Relaxed point defects in CdLi4Ge2Te3Se4 (C2)

Each is one defect in a periodic cell, named by the atoms that it adds and removes. Nearby atoms may have rearranged, and its site needn't be the most stable one. Unless it was free, the lattice is the bulk crystal's, which may come from another functional.

Te in place of one Cd atom (Cd3Ge8Li16Se16Te13, charge +1, atomic moments summing to 0.6 μB), loosely relaxed in r2SCAN+rVV10:
56
Lattice="1.1941 6.1199 -9.2361 1.1941 -6.1199 -9.2361 -13.0904 0 0.022" pbc="T T T"
Li -1.66 0.22 -16.831
Se -3.572 -1.347 -16.367
Ge -5.48 -0.058 -15.827
Se -7.376 -1.252 -15.181
Se -1.005 1.916 -15.115
Li -9.188 0.38 -14.703
Te -11.222 -1.438 -13.871
Te -4.775 1.527 -13.832
Li -6.705 -2.671 -13.26
Li -0.315 0.328 -13.313
Li -6.823 3.397 -13.248
Se -8.65 1.726 -12.688
Se -2.089 -1.243 -12.531
Ge -10.579 2.847 -12.033
Ge -10.334 -2.917 -11.89
Ge -3.974 -0.044 -11.863
Se 0.823 -4.207 -11.385
Se 0.645 1.604 -11.371
Se -5.858 -1.345 -11.306
Li -7.722 0.261 -10.866
Li -1.228 3.22 -10.887
Li -1.279 -2.836 -10.799
Te -9.754 4.44 -10.146
Te -3.186 -4.604 -9.976
Te -3.195 1.57 -9.99
Te -9.632 -1.434 -9.929
Cd -5.343 -2.923 -9.212
Cd -11.889 0.095 -9.194
Cd -5.34 3.224 -9.224
Te -1.076 -1.399 -8.477
Te -7.501 1.577 -8.468
Te -7.517 -4.584 -8.444
Te -0.926 4.432 -8.356
Li -9.48 -2.87 -7.598
Li -2.978 0.309 -7.561
Li -9.459 3.251 -7.601
Se -11.591 -4.235 -7.132
Se -4.841 -1.311 -7.144
Se -11.316 1.646 -7.078
Ge -0.375 -2.936 -6.551
Ge -6.739 -0.035 -6.583
Ge -0.094 2.898 -6.433
Se -8.626 -1.234 -5.914
Se -2.025 1.787 -5.762
Li -4.031 -2.664 -5.201
Li -3.887 3.403 -5.204
Li -10.411 0.327 -5.147
Te 0.537 -1.474 -4.564
Te -5.934 1.537 -4.611
Li -1.514 0.336 -3.805
Se -3.342 -1.255 -3.279
Se -9.733 1.903 -3.326
Ge -5.223 -0.048 -2.619
Se -7.127 -1.348 -2.082
Li -8.998 0.254 -1.6
Te -13.056 0.078 -0.096

Te in place of one Ge atom (Cd4Ge7Li16Se16Te13, charge +2), loosely relaxed in r2SCAN+rVV10:
56
Lattice="1.1941 6.1199 -9.2361 1.1941 -6.1199 -9.2361 -13.0904 0 0.022" pbc="T T T"
Li -1.711 0.24 -16.864
Se -3.582 -1.339 -16.387
Ge -5.514 -0.071 -15.89
Se -7.397 -1.258 -15.212
Se -0.867 1.898 -15.123
Li -9.128 0.253 -14.271
Te -4.744 1.554 -13.944
Te -11.231 -1.505 -13.767
Li -6.883 -2.752 -13.271
Li -0.206 0.284 -13.278
Li -6.78 3.36 -13.253
Se -2.131 -1.259 -12.811
Se -8.54 1.797 -12.44
Ge -4.015 -0.139 -12.079
Ge -10.436 2.979 -11.831
Ge -10.587 -3.075 -11.745
Se 0.683 1.791 -11.463
Se -5.878 -1.395 -11.398
Se -5.661 4.546 -11.324
Se 0.568 -4.276 -11.14
Li -1.384 -2.67 -10.95
Li -7.834 0.073 -10.773
Li -1.138 3.345 -10.806
Te -3.058 1.376 -10.105
Te -3.14 -4.576 -10.003
Te -9.696 4.646 -10.031
Te -9.896 -1.471 -9.844
Cd -5.35 -2.971 -9.301
Cd 1.096 0.316 -9.312
Cd 1.186 -6.034 -9.249
Cd -5.439 3.166 -9.084
Te -1.558 -0.685 -8.977
Te -7.491 -4.665 -8.58
Te -7.513 1.457 -8.437
Te -0.978 4.608 -8.394
Li -9.458 3.256 -7.672
Li -9.35 -2.927 -7.603
Se -4.895 -1.401 -7.169
Li -3.275 0.463 -7.212
Se -11.382 1.73 -7.128
Se -11.234 -4.551 -7.02
Te -0.083 -2.948 -6.75
Ge -6.772 -0.132 -6.532
Ge -0.141 3.048 -6.512
Se -8.68 -1.274 -5.861
Se -1.995 1.895 -5.703
Li -4.02 3.288 -5.302
Li -3.931 -2.639 -5.229
Li -10.307 0.51 -5.236
Te -6 1.452 -4.566
Te -12.322 -1.419 -4.506
Li -1.375 0.407 -3.828
Se -3.184 -1.25 -3.333
Se -9.889 1.846 -3.17
Ge -5.075 -0.099 -2.623
Li -8.812 0.051 -1.729

Te in place of one Ge atom (Cd4Ge7Li16Se16Te13, charge +1, atomic moments summing to 0.6 μB), loosely relaxed in r2SCAN+rVV10:
56
Lattice="1.1941 6.1199 -9.2361 1.1941 -6.1199 -9.2361 -13.0904 0 0.022" pbc="T T T"
Li -1.721 0.198 -16.915
Ge -5.496 -0.077 -15.864
Se -7.384 -1.254 -15.168
Se -0.961 1.868 -15.178
Li -9.174 0.281 -14.364
Te -4.751 1.54 -13.896
Te -11.266 -1.499 -13.79
Li -0.239 0.359 -13.275
Li -6.798 3.391 -13.266
Li -6.818 -2.722 -13.243
Se -2.11 -1.225 -12.72
Se -8.603 1.829 -12.52
Ge -3.986 -0.083 -11.962
Ge -10.549 -3.068 -11.783
Ge -10.467 3.017 -11.804
Se -5.87 -1.36 -11.356
Se 0.675 1.773 -11.396
Se -5.8 4.668 -11.334
Se 0.639 -4.331 -11.202
Li -1.319 -2.768 -10.958
Li -7.823 0.155 -10.827
Li -1.223 3.299 -10.834
Te -3.162 -4.582 -10.039
Te -3.119 1.454 -10.032
Te -9.819 -1.47 -9.894
Te -9.655 4.57 -9.93
Cd -11.854 -6.074 -9.258
Cd -5.331 -2.946 -9.278
Cd 1.121 0.238 -9.278
Cd -5.318 3.138 -9.206
Te -1.328 -1.106 -8.76
Te -7.467 -4.632 -8.529
Te -7.492 1.517 -8.47
Te -0.954 4.598 -8.434
Li -9.357 -2.909 -7.615
Li -9.439 3.205 -7.573
Li -3.156 0.386 -7.403
Se -4.883 -1.375 -7.154
Se -4.787 4.756 -7.173
Se -11.206 -4.565 -7.138
Se -11.39 1.702 -7.1
Te -0.114 -2.959 -6.699
Ge -6.767 -0.082 -6.58
Ge -0.155 3.037 -6.536
Se -8.668 -1.24 -5.899
Se -2.035 1.873 -5.794
Li -3.974 3.352 -5.278
Li -3.971 -2.655 -5.222
Li -10.354 0.454 -5.183
Te -5.986 1.498 -4.609
Te -12.383 -1.298 -4.332
Li -1.472 0.422 -3.858
Se -3.258 -1.244 -3.332
Se -9.838 1.878 -3.205
Ge -5.157 -0.08 -2.655
Li -8.921 0.119 -1.662

Li in place of one Se atom (Cd4Ge8Li17Se15Te12, charge +1), relaxed in r2SCAN+rVV10:
56
Lattice="1.1941 6.1199 -9.2361 1.1941 -6.1199 -9.2361 -13.0904 0 0.022" pbc="T T T"
Li -1.685 0.281 -16.774
Ge -5.535 -0.154 -15.952
Se -7.365 -1.379 -15.214
Li -9.188 0.223 -14.549
Te -4.836 1.418 -13.958
Te -11.291 -1.627 -13.867
Li -6.951 3.315 -13.327
Li -6.859 -2.714 -13.161
Li -0.174 0.274 -13.223
Se -2.092 -1.238 -12.751
Se -8.698 1.727 -12.586
Ge -3.982 -0.094 -11.986
Ge -10.582 2.923 -11.892
Ge -10.511 -3.142 -11.828
Se -5.825 -1.384 -11.27
Se 0.604 1.642 -11.308
Se 0.678 -4.349 -11.17
Li -1.196 -2.683 -10.906
Li -7.766 0.175 -10.874
Li -1.142 3.371 -10.857
Te -3.138 1.595 -10.223
Te -3.052 -4.478 -9.962
Te -9.741 -1.5 -10.004
Te -9.719 4.507 -10.047
Cd -5.306 3.197 -9.361
Cd -5.289 -2.934 -9.15
Cd 1.067 -0.039 -9.213
Cd -11.782 -6.068 -9.149
Te -7.469 -4.634 -8.572
Te -7.441 1.552 -8.514
Te -0.97 4.597 -8.381
Te -1.038 -1.743 -8.301
Li -2.988 0.288 -7.948
Li -9.404 -2.877 -7.665
Li -9.482 3.167 -7.674
Se -4.762 4.779 -7.281
Se -11.38 1.592 -7.171
Se -11.252 -4.465 -7.15
Se -4.768 -1.32 -7.027
Ge -6.694 0.038 -6.574
Ge -0.158 2.882 -6.606
Ge -0.346 -3.703 -6.484
Se -8.563 -1.214 -5.959
Se -2.043 1.623 -5.945
Li -2.272 -1.083 -5.8
Li -3.852 3.324 -5.404
Li -10.525 0.22 -5.216
Te 0.516 -1.746 -4.716
Li -5.037 -2.183 -4.601
Te -5.939 1.665 -4.609
Li -1.212 0.456 -3.842
Se -3.175 -1.109 -3.339
Se -9.87 1.765 -3.35
Ge -5.092 0.114 -2.634
Se -6.909 -1.381 -2.292
Li -8.947 0.091 -1.724

Li in place of one Se atom (Cd4Ge8Li17Se15Te12, charge +3), relaxed in r2SCAN+rVV10:
56
Lattice="1.1941 6.1199 -9.2361 1.1941 -6.1199 -9.2361 -13.0904 0 0.022" pbc="T T T"
Li -1.959 0.225 -16.834
Ge -5.579 -0.136 -15.943
Se -7.466 -1.279 -15.242
Li -9.211 0.316 -14.515
Te -4.819 1.437 -13.93
Te -11.244 -1.463 -13.832
Li -6.779 -2.761 -13.373
Li -6.931 3.342 -13.364
Se -2.024 -1.027 -12.78
Li -1.718 1.661 -12.731
Se -8.7 1.775 -12.606
Ge -10.478 -3.087 -11.916
Ge -4.036 -0.101 -11.923
Ge -10.528 3.01 -11.939
Li 0.272 -0.552 -11.819
Se 0.672 -4.364 -11.471
Se -5.846 -1.474 -11.402
Se 0.525 1.916 -11.32
Li -1.367 -2.919 -11.154
Li -7.751 0.124 -10.952
Li -1.279 3.581 -10.554
Te -9.723 4.625 -10.13
Te -3.142 -4.588 -10.021
Te -9.813 -1.409 -10.048
Te -3.134 1.445 -10.042
Cd -11.853 -5.944 -9.423
Cd -5.364 -2.975 -9.258
Cd -5.311 3.127 -9.332
Cd -11.801 0.405 -9.164
Te -0.888 -1.515 -8.66
Te -7.486 -4.702 -8.636
Te -7.483 1.517 -8.592
Te -0.934 4.933 -8.272
Li -9.161 -2.763 -7.757
Li -9.403 3.272 -7.764
Li -2.875 0.122 -7.589
Se -11.107 -4.394 -7.287
Se -4.835 -1.399 -7.168
Se -4.885 4.681 -7.219
Se -11.347 1.848 -7.074
Ge 0.522 -2.707 -6.96
Ge -6.693 -0.003 -6.673
Ge -0.179 3.125 -6.581
Se -2.083 1.908 -6.051
Se -8.595 -1.169 -5.963
Li -3.889 3.431 -5.304
Li -10.38 0.446 -5.203
Li -5.044 -2.145 -4.818
Te 0.541 -1.508 -4.721
Te -5.869 1.54 -4.657
Li -1.534 0.434 -4.144
Se -3.213 -1.301 -3.368
Se -9.759 1.863 -3.256
Ge -5.107 -0.055 -2.677
Se -6.923 -1.5 -2.269
Li -8.853 0.055 -1.792

Li in place of one Se atom (Cd4Ge8Li17Se15Te12, charge -1), loosely relaxed in r2SCAN+rVV10:
56
Lattice="1.1941 6.1199 -9.2361 1.1941 -6.1199 -9.2361 -13.0904 0 0.022" pbc="T T T"
Li -1.841 -0.302 -16.673
Ge -5.496 -0.099 -15.902
Se -7.408 -1.16 -15.097
Li -9.261 0.42 -14.589
Te -4.443 1.462 -14.017
Te -11.201 -1.522 -13.865
Li -6.766 -2.752 -13.283
Li -6.837 3.23 -13.266
Li -0.124 0.119 -12.957
Se -2.042 -1.399 -12.551
Se -8.659 1.727 -12.575
Ge -10.544 -3.139 -11.856
Ge -3.883 -0.106 -11.913
Ge -10.474 3.074 -11.934
Se 0.597 -4.383 -11.368
Se -5.764 -1.424 -11.361
Se 0.722 1.774 -11.321
Li -7.752 0.066 -10.963
Li -1.244 3.293 -10.971
Li -1.28 -2.826 -10.522
Te -9.712 -1.537 -10.012
Te -3.15 1.514 -10.044
Te -9.698 4.65 -10.035
Cd -5.445 3.101 -9.505
Cd -11.866 -5.942 -9.259
Cd -5.233 -2.976 -9.214
Cd -11.748 0.24 -9.155
Te -2.893 -4.362 -8.939
Te -7.625 1.518 -8.652
Te -7.459 -4.618 -8.546
Te -0.906 4.563 -8.466
Te -0.763 -1.332 -8.31
Li -9.453 -2.879 -7.627
Li -2.848 0.229 -7.622
Li -9.357 3.392 -7.648
Se -11.405 -4.386 -7.2
Se -4.868 -1.242 -7.181
Se -5.004 4.459 -7.202
Se -11.192 1.804 -7.075
Ge -6.748 0.121 -6.665
Ge -0.089 2.977 -6.594
Ge -0.377 -3.29 -6.482
Li -3.146 -2.96 -6.024
Se -8.507 -1.26 -5.934
Se -1.973 1.81 -5.873
Li -10.318 0.321 -5.205
Li -3.924 3.273 -5.247
Li -5.526 -1.681 -4.656
Te -12.308 -1.524 -4.688
Te -5.955 1.533 -4.64
Li -1.332 0.162 -4.054
Se -3.215 -1.502 -3.68
Se -9.815 1.829 -3.282
Ge -4.821 0.059 -2.491
Se -6.909 -1.414 -2.307
Li -8.843 0.101 -1.716

Li in place of one Se atom (Cd4Ge8Li17Se15Te12, charge -3), loosely relaxed in r2SCAN+rVV10:
56
Lattice="1.1941 6.1199 -9.2361 1.1941 -6.1199 -9.2361 -13.0904 0 0.022" pbc="T T T"
Li -1.704 0.209 -17.022
Se -3.551 -1.323 -16.353
Li 1 0.4 -16.107
Ge -5.463 -0.053 -15.758
Se -0.851 1.935 -15.389
Se -7.274 -1.321 -15.041
Li -9.217 0.306 -15.017
Te 1.768 -1.11 -14.039
Te -4.718 1.569 -13.797
Li -0.376 0.456 -13.375
Li -6.877 3.35 -13.239
Li -6.825 -2.803 -13.077
Se -8.76 1.721 -12.906
Se -2.11 -1.218 -12.502
Ge -10.764 -3.351 -11.954
Ge -10.524 3.044 -12.043
Ge -3.984 -0.02 -11.791
Se 0.688 1.714 -11.428
Se -5.945 -1.25 -11.278
Li -8.069 0.191 -10.966
Li -1.175 3.317 -10.953
Se 0.615 -4.72 -10.746
Li -1.084 -2.869 -10.743
Te -3.254 -4.53 -10.097
Te -9.843 -1.632 -9.959
Te -3.15 1.635 -9.959
Te -9.641 4.379 -10.025
Cd -5.403 -2.916 -9.251
Cd -11.839 0.201 -9.214
Cd -5.367 3.212 -9.192
Te -0.895 4.567 -8.582
Cd -11.109 -5.623 -8.52
Te -1.01 -1.323 -8.479
Te -7.585 1.603 -8.528
Te -7.501 -4.606 -8.409
Li -9.587 -2.936 -7.622
Li -2.836 0.363 -7.453
Li -9.522 3.312 -7.548
Se -4.807 -1.29 -7.196
Se -11.403 1.773 -7.022
Ge 0.128 -3.028 -6.778
Ge -6.763 -0.049 -6.676
Ge -0.183 3.187 -6.52
Se -8.622 -1.269 -5.931
Se -1.96 1.885 -5.639
Li -3.864 -2.731 -5.357
Li -3.868 3.404 -5.188
Li -10.375 0.413 -5.067
Te -5.97 1.536 -4.688
Te 0.553 -1.364 -4.622
Li -1.386 0.409 -3.623
Se -3.321 -1.24 -3.427
Se -9.684 1.724 -3.08
Ge -5.206 -0.058 -2.719
Se -7.066 -1.4 -2.111
Li -8.992 0.062 -1.534

Li in place of one Se atom (Cd4Ge8Li17Se15Te12, charge +2, atomic moments summing to 0.6 μB), loosely relaxed in r2SCAN+rVV10:
56
Lattice="1.1941 6.1199 -9.2361 1.1941 -6.1199 -9.2361 -13.0904 0 0.022" pbc="T T T"
Li -1.898 0.225 -16.873
Ge -5.568 -0.109 -15.915
Se -7.428 -1.285 -15.197
Li -9.21 0.361 -14.638
Te -11.203 -1.489 -13.852
Te -4.817 1.465 -13.899
Li -6.739 -2.745 -13.314
Li -6.941 3.331 -13.346
Se -2.025 -1.006 -12.757
Li -1.702 1.721 -12.71
Se -8.741 1.765 -12.645
Ge -10.563 3.054 -12.009
Ge -10.468 -3.11 -11.916
Li 0.309 -0.539 -11.871
Ge -4.02 -0.065 -11.886
Se 0.69 -4.39 -11.471
Se -5.845 -1.423 -11.355
Se 0.535 1.901 -11.326
Li -1.326 -2.899 -11.125
Li -7.778 0.174 -10.962
Li -1.22 3.582 -10.583
Te -9.823 -1.393 -10.081
Te -9.726 4.582 -10.125
Te -3.135 -4.58 -10.049
Te -3.149 1.54 -10.043
Cd -11.786 -5.924 -9.357
Cd -5.361 3.183 -9.339
Cd -5.337 -2.967 -9.235
Cd 1.172 0.294 -9.16
Te -0.939 -1.586 -8.668
Te -7.495 -4.638 -8.57
Te -7.507 1.547 -8.58
Te -0.915 4.882 -8.281
Li -9.27 -2.695 -7.754
Li -2.778 0.157 -7.658
Li -9.44 3.289 -7.728
Se -11.113 -4.341 -7.335
Se -4.775 -1.322 -7.211
Se -4.865 4.721 -7.219
Se -11.357 1.796 -7.096
Ge 0.022 -3.159 -6.804
Ge -6.659 0.026 -6.686
Ge -0.169 3.086 -6.568
Se -8.525 -1.174 -5.961
Se -2.063 1.873 -5.988
Li -3.853 3.45 -5.31
Li -10.338 0.41 -5.221
Li -4.992 -2.148 -4.902
Te 0.61 -1.526 -4.8
Te -5.846 1.564 -4.662
Li -1.411 0.316 -4.14
Se -3.227 -1.315 -3.382
Se -9.739 1.85 -3.269
Ge -5.115 -0.057 -2.69
Se -6.981 -1.435 -2.26
Li -8.913 0.098 -1.714

Li in place of one Se atom (Cd4Ge8Li17Se15Te12, charge -2, atomic moments summing to 0.6 μB), relaxed in r2SCAN+rVV10:
56
Lattice="1.1941 6.1199 -9.2361 1.1941 -6.1199 -9.2361 -13.0904 0 0.022" pbc="T T T"
Cd -9.998 0.374 -17.754
Li -1.713 0.23 -16.977
Se -3.565 -1.316 -16.38
Li 0.998 0.314 -16.037
Ge -5.468 -0.047 -15.775
Se -0.765 1.899 -15.333
Se -7.288 -1.304 -15.063
Li -9.25 0.266 -14.988
Te 1.796 -1.317 -13.984
Te -4.697 1.576 -13.826
Li -0.332 0.396 -13.335
Li -6.857 3.344 -13.222
Li -6.824 -2.754 -13.1
Se -8.761 1.705 -12.921
Se -2.111 -1.235 -12.529
Ge -10.519 3.02 -12.047
Ge -10.635 -3.181 -11.761
Ge -3.981 -0.023 -11.824
Se 0.693 1.697 -11.429
Se -5.933 -1.258 -11.277
Li -7.987 0.255 -10.964
Li -1.176 3.297 -10.965
Se 0.732 -4.593 -10.871
Li -1.112 -2.853 -10.786
Te -3.234 -4.529 -10.076
Te -9.632 4.391 -10.057
Te -3.164 1.641 -9.992
Te -9.763 -1.528 -9.839
Cd 1.169 0.194 -9.25
Cd -5.389 -2.904 -9.232
Cd -5.371 3.231 -9.226
Te -0.942 4.543 -8.57
Te -1.031 -1.374 -8.491
Te -7.562 1.604 -8.5
Te -7.529 -4.58 -8.404
Li -9.515 3.31 -7.567
Li -9.599 -2.932 -7.523
Li -2.865 0.335 -7.521
Se -4.813 -1.296 -7.169
Se -11.398 1.747 -7.08
Ge 0.174 -3.042 -6.788
Ge -6.754 -0.038 -6.637
Ge -0.2 3.092 -6.561
Se -8.624 -1.239 -5.888
Se -1.993 1.83 -5.704
Li -3.803 -2.73 -5.34
Li -3.87 3.401 -5.225
Li -10.452 0.386 -5.125
Te -5.976 1.559 -4.659
Te 0.53 -1.389 -4.608
Li -1.384 0.419 -3.671
Se -3.321 -1.214 -3.399
Se -9.8 1.808 -3.184
Ge -5.214 -0.042 -2.699
Se -7.108 -1.334 -2.098
Li -9.059 0.154 -1.566

Li in place of one Te atom (Cd4Ge8Li17Se16Te11, charge +1), relaxed in r2SCAN+rVV10:
56
Lattice="1.1941 6.1199 -9.2361 1.1941 -6.1199 -9.2361 -13.0904 0 0.022" pbc="T T T"
Li -1.676 0.261 -16.702
Se -3.605 -1.286 -16.394
Ge -5.512 -0.058 -15.726
Se -0.896 1.986 -15.162
Se -7.385 -1.272 -15.069
Li -2.668 -2.569 -14.525
Li -9.161 0.385 -14.442
Te 1.78 -1.391 -13.795
Te -4.679 1.471 -13.727
Li -0.403 0.368 -13.325
Li -6.736 3.411 -13.206
Li -6.9 -2.701 -13.095
Se -8.585 1.845 -12.497
Se -2.04 -1.368 -12.312
Ge -10.49 3.134 -12.075
Ge -10.647 -2.972 -11.775
Ge -3.995 -0.142 -11.762
Se 0.672 1.847 -11.519
Se -5.901 -1.394 -11.175
Se 0.528 -4.233 -11.121
Li -1.244 3.344 -10.878
Li -7.843 0.175 -10.762
Li -1.062 -2.473 -10.086
Te -3.1 1.513 -9.962
Te -9.805 4.595 -10.035
Te -3.178 -4.511 -9.842
Te -9.858 -1.492 -9.789
Cd -11.416 0.754 -9.4
Cd -5.289 3.206 -9.225
Cd -11.897 -6.017 -9.11
Cd -5.368 -2.908 -9.038
Te -7.456 1.586 -8.42
Te -1.04 4.559 -8.408
Te -7.529 -4.54 -8.308
Li -9.445 3.312 -7.599
Li -2.979 0.384 -7.479
Li -9.581 -2.912 -7.385
Se -11.488 -4.505 -7.041
Ge -0.305 -2.942 -7.035
Se -4.751 -1.299 -7.001
Se -11.389 1.753 -7.006
Ge -6.655 0.022 -6.513
Ge -0.177 3.099 -6.482
Se -8.548 -1.147 -5.835
Se -1.99 1.814 -5.677
Li -3.864 -2.66 -5.073
Li -10.365 0.407 -5.113
Te -12.353 -1.502 -4.853
Te -5.957 1.673 -4.521
Li -1.041 0.252 -3.87
Se -3.237 -1.008 -3.252
Se -9.976 1.895 -3.149
Li -2.958 2.072 -3.143
Ge -5.199 0.063 -2.549
Se -7.058 -1.278 -2.031
Li -9.031 0.254 -1.471

Li in place of one Te atom (Cd4Ge8Li17Se16Te11, charge +3), relaxed in r2SCAN+rVV10:
56
Lattice="1.1941 6.1199 -9.2361 1.1941 -6.1199 -9.2361 -13.0904 0 0.022" pbc="T T T"
Li -1.632 0.262 -16.863
Se -3.579 -1.244 -16.431
Ge -5.523 -0.048 -15.857
Se -0.856 1.968 -15.155
Se -7.354 -1.267 -15.124
Li -2.767 -2.491 -14.482
Li -9.126 0.302 -14.413
Te -4.733 1.613 -13.937
Te -11.244 -1.492 -13.755
Li -6.758 -2.725 -13.208
Li -0.271 0.285 -13.216
Li -6.749 3.402 -13.143
Se -8.563 1.776 -12.5
Se -2.145 -1.164 -12.415
Li -1.471 -3.594 -12.114
Ge -4.111 0.069 -11.952
Ge -10.524 -3.121 -11.797
Ge -10.388 3.024 -11.811
Se 0.705 1.816 -11.427
Se 0.724 -4.479 -11.266
Se -5.884 -1.335 -11.3
Li -1.258 3.261 -10.799
Li -7.829 0.141 -10.742
Te -3.177 1.517 -9.991
Te -3.138 -4.456 -9.948
Li -2.918 -1.535 -9.946
Te -9.647 4.519 -9.869
Te -9.793 -1.584 -9.837
Cd -11.451 0.538 -9.37
Cd 1.17 6.043 -9.292
Cd -5.481 -3.011 -9.2
Cd -5.34 3.224 -9.21
Te -7.609 -4.603 -8.463
Te -7.478 1.549 -8.401
Te -1.003 4.535 -8.395
Li -9.525 3.145 -7.451
Li -9.409 -2.846 -7.421
Li -3.444 0.757 -7.358
Se -11.329 -4.49 -7.172
Se -4.708 -1.388 -7.181
Se -11.525 1.574 -6.994
Ge -6.618 -0.069 -6.587
Ge -0.205 3.052 -6.458
Ge 0.091 -3.479 -6.062
Se -8.477 -1.229 -5.827
Se -2.103 1.94 -5.621
Li -10.149 0.475 -5.219
Li -3.871 -2.535 -5.094
Te -12.247 -1.503 -4.609
Te -5.878 1.56 -4.62
Li -1.244 0.216 -4.011
Se -3.195 -1.131 -3.177
Se -9.799 1.863 -3.219
Ge -5.14 0.027 -2.609
Se -6.996 -1.3 -2.053
Li -8.977 0.169 -1.598

Li in place of one Te atom (Cd4Ge8Li17Se16Te11, charge -1), loosely relaxed in r2SCAN+rVV10:
56
Lattice="1.1941 6.1199 -9.2361 1.1941 -6.1199 -9.2361 -13.0904 0 0.022" pbc="T T T"
Li -1.628 0.287 -16.751
Se -3.597 -1.3 -16.453
Ge -5.495 -0.029 -15.841
Se -7.361 -1.213 -15.097
Se -0.741 1.965 -15.145
Li -9.125 0.508 -14.468
Te -11.252 -1.497 -13.86
Te -4.733 1.551 -13.859
Li 0.131 3.324 -13.263
Li -6.793 3.354 -13.252
Li -6.769 -2.71 -13.182
Li -0.264 0.391 -13.225
Se -2.115 -1.226 -12.631
Se -8.615 1.909 -12.486
Ge -10.486 3.387 -12.118
Ge -10.505 -3.088 -11.897
Ge -3.983 -0.038 -11.889
Se 0.763 -4.476 -11.354
Se 0.72 1.829 -11.368
Se -5.864 -1.332 -11.275
Li -1.146 -2.854 -10.986
Li -7.818 0.248 -10.852
Li -1.254 3.22 -10.678
Te -3.07 -4.578 -10.026
Te -9.794 -1.468 -10.023
Te -3.263 1.554 -9.984
Te -9.628 4.537 -9.848
Cd 0.994 0.132 -9.369
Cd -5.437 3.198 -9.251
Cd -5.207 -2.901 -9.204
Cd -11.658 -5.964 -9.134
Te -1.019 -1.604 -8.626
Te -7.408 -4.521 -8.482
Te -7.57 1.558 -8.408
Te -0.88 4.696 -8.436
Li -9.409 -2.854 -7.677
Li -2.811 0.164 -7.678
Li -9.537 3.237 -7.479
Se -11.31 -4.325 -7.125
Se -4.791 -1.297 -7.108
Se -11.458 1.606 -7.134
Ge -6.731 -0.048 -6.571
Ge -0.158 3.041 -6.601
Ge 0.073 -2.719 -6.445
Se -2.111 1.891 -5.994
Se -8.618 -1.262 -5.898
Li -3.895 -2.768 -5.275
Li -3.949 3.447 -5.309
Li -10.488 0.307 -5.201
Te -5.911 1.53 -4.594
Li -1.744 0.614 -3.937
Se -3.248 -1.314 -3.302
Se -9.816 1.814 -3.327
Ge -5.153 -0.062 -2.615
Se -7.073 -1.334 -2.121
Li -9.031 0.194 -1.553

Li in place of one Te atom (Cd4Ge8Li17Se16Te11, charge -3), relaxed in r2SCAN+rVV10:
56
Lattice="1.1941 6.1199 -9.2361 1.1941 -6.1199 -9.2361 -13.0904 0 0.022" pbc="T T T"
Li -1.556 0.392 -16.622
Ge -5.45 -0.085 -15.898
Se -7.388 -1.235 -15.233
Se -0.823 1.772 -14.731
Li -9.297 0.397 -14.62
Te -11.234 -1.593 -13.86
Te -4.785 1.504 -13.873
Li -6.741 -2.749 -13.329
Li -6.923 3.336 -13.328
Li -0.134 0.29 -12.96
Se -2.118 -1.318 -12.679
Se -8.694 1.768 -12.614
Ge -10.403 -3.166 -11.874
Ge -3.975 -0.125 -11.932
Ge -10.56 3.033 -11.892
Se 0.726 -4.375 -11.364
Se -5.857 -1.433 -11.325
Se 0.82 1.658 -11.115
Li -7.833 0.132 -10.954
Li -1.146 3.198 -10.914
Li -0.824 -2.448 -10.832
Te -9.719 -1.552 -10.014
Te -3.119 1.381 -9.969
Te -9.735 4.587 -9.947
Te -2.515 -3.873 -9.36
Cd -5.334 3.189 -9.439
Cd -11.886 -5.966 -9.207
Cd -5.099 -2.965 -9.224
Cd 0.551 -0.46 -9.189
Te -7.466 1.5 -8.589
Te -7.358 -4.564 -8.541
Te -0.993 4.579 -8.461
Li -1.998 -1.273 -8.354
Li -9.505 -2.969 -7.701
Li -9.484 3.142 -7.642
Li -4.001 1.032 -7.345
Se -4.718 4.806 -7.321
Se -11.54 -4.342 -7.18
Se -11.433 1.575 -7.231
Se -4.796 -1.348 -7.072
Ge -0.502 -2.933 -6.762
Ge -6.748 -0.036 -6.603
Ge -0.133 2.943 -6.644
Se -8.653 -1.249 -6.012
Se -2.015 1.705 -5.942
Li -3.854 3.388 -5.392
Li -10.478 0.34 -5.252
Li -3.83 -2.698 -5.039
Te -5.919 1.571 -4.753
Te -12.414 -1.508 -4.605
Li -1.369 0.241 -3.96
Se -9.718 1.749 -3.348
Se -3.257 -1.154 -3.166
Ge -5.131 0.181 -2.364
Se -7.052 -1.508 -2.278
Li -8.922 0.037 -1.645

Li in place of one Te atom (Cd4Ge8Li17Se16Te11, charge +2, atomic moments summing to 0.6 μB), relaxed in r2SCAN+rVV10:
56
Lattice="1.1941 6.1199 -9.2361 1.1941 -6.1199 -9.2361 -13.0904 0 0.022" pbc="T T T"
Li -1.701 0.267 -16.734
Se -3.613 -1.285 -16.429
Ge -5.513 -0.051 -15.766
Se -7.381 -1.256 -15.083
Se -0.927 1.989 -15.114
Li -2.699 -2.567 -14.563
Li -9.145 0.338 -14.364
Te 1.776 -1.404 -13.801
Te -4.66 1.475 -13.776
Li -0.377 0.317 -13.256
Li -6.697 3.397 -13.192
Li -6.907 -2.696 -13.114
Se -8.557 1.838 -12.473
Se -2.071 -1.377 -12.383
Ge -10.439 3.105 -11.952
Ge -10.646 -2.987 -11.78
Ge -4.007 -0.133 -11.798
Se 0.676 1.867 -11.497
Se -5.909 -1.38 -11.21
Se 0.515 -4.243 -11.149
Li -1.252 3.368 -10.873
Li -7.832 0.17 -10.739
Li -1.155 -2.511 -10.269
Te -3.097 1.515 -10.008
Te -9.762 4.622 -9.975
Te -3.202 -4.48 -9.841
Te -9.858 -1.504 -9.802
Cd -11.422 0.724 -9.398
Cd 1.145 -6.048 -9.203
Cd -5.297 3.183 -9.24
Cd -5.406 -2.879 -9.068
Te -7.466 1.573 -8.403
Te -1.053 4.588 -8.408
Te -7.538 -4.538 -8.346
Li -9.441 3.287 -7.564
Li -3.113 0.488 -7.507
Li -9.491 -2.866 -7.385
Se -11.385 -4.524 -7.073
Se -4.756 -1.301 -7.019
Se -11.416 1.747 -7.021
Ge -0.136 -3.136 -6.605
Ge -6.652 0.017 -6.506
Ge -0.193 3.101 -6.496
Se -8.53 -1.157 -5.803
Se -2.015 1.824 -5.71
Li -10.287 0.47 -5.18
Li -3.903 -2.573 -5.038
Te -12.285 -1.472 -4.732
Te -5.967 1.671 -4.521
Li -1.086 0.271 -3.915
Se -3.236 -0.974 -3.228
Se -9.981 1.889 -3.167
Li -3.012 2.047 -3.207
Ge -5.217 0.076 -2.541
Se -7.057 -1.283 -2.033
Li -9.004 0.265 -1.506
